Relaxed structures from a DFT study of a 5-layer stack of MoS2 in AbA BaB CbC BaB AbA stacking; sites lettered from the bottom, anions in capitals

They can include metastable forms, forms that only their symmetry keeps from distorting, and reference structures, such as a clean host or a free molecule. Many lattices were held, and may come from another functional.

A free-standing sheet (5 Mo and 10 S atoms), relaxed in r2SCAN+rVV10:
15
Lattice="2.7463 -1.5856 0 2.7463 1.5856 0 0 0 43" pbc="T T F"
S 0 0 7.499
Mo 1.831 0 9.058
S 0 0 10.617
S 1.831 0 13.734
Mo 0 0 15.293
S 1.831 0 16.851
S 3.662 0 19.942
Mo 1.831 0 21.5
S 3.662 0 23.058
S 1.831 0 26.149
Mo 0 0 27.707
S 1.831 0 29.266
S 0 0 32.383
Mo 1.831 0 33.942
S 0 0 35.501

A free-standing sheet (5 Mo and 10 S atoms), relaxed in rev-vdW-DF2:
15
Lattice="2.7394 -1.5816 0 2.7394 1.5816 0 0 0 43" pbc="T T F"
S 0 0 7.583
Mo 1.826 0 9.153
S 0 0 10.726
S 1.826 0 13.767
Mo 0 0 15.34
S 1.826 0 16.911
S 3.653 0 19.928
Mo 1.826 0 21.5
S 3.653 0 23.072
S 1.826 0 26.089
Mo 0 0 27.66
S 1.826 0 29.233
S 0 0 32.274
Mo 1.826 0 33.847
S 0 0 35.417

A free-standing sheet (5 Mo and 10 S atoms), relaxed in optB86b-vdW:
15
Lattice="2.7376 -1.5805 0 2.7376 1.5805 0 0 0 43" pbc="T T F"
S 0 0 7.541
Mo 1.825 0 9.112
S 0 0 10.685
S 1.825 0 13.744
Mo 0 0 15.318
S 1.825 0 16.89
S 3.65 0 19.927
Mo 1.825 0 21.5
S 3.65 0 23.073
S 1.825 0 26.11
Mo 0 0 27.682
S 1.825 0 29.256
S 0 0 32.315
Mo 1.825 0 33.888
S 0 0 35.459

A free-standing sheet (5 Mo and 10 S atoms), relaxed in LDA:
15
Lattice="2.7023 -1.5602 0 2.7023 1.5602 0 0 0 43" pbc="T T F"
S 0 0 7.886
Mo 1.802 0 9.442
S 0 0 11.002
S 1.802 0 13.927
Mo 0 0 15.487
S 1.802 0 17.044
S 3.603 0 19.942
Mo 1.802 0 21.5
S 3.603 0 23.058
S 1.802 0 25.956
Mo 0 0 27.513
S 1.802 0 29.073
S 0 0 31.998
Mo 1.802 0 33.558
S 0 0 35.114
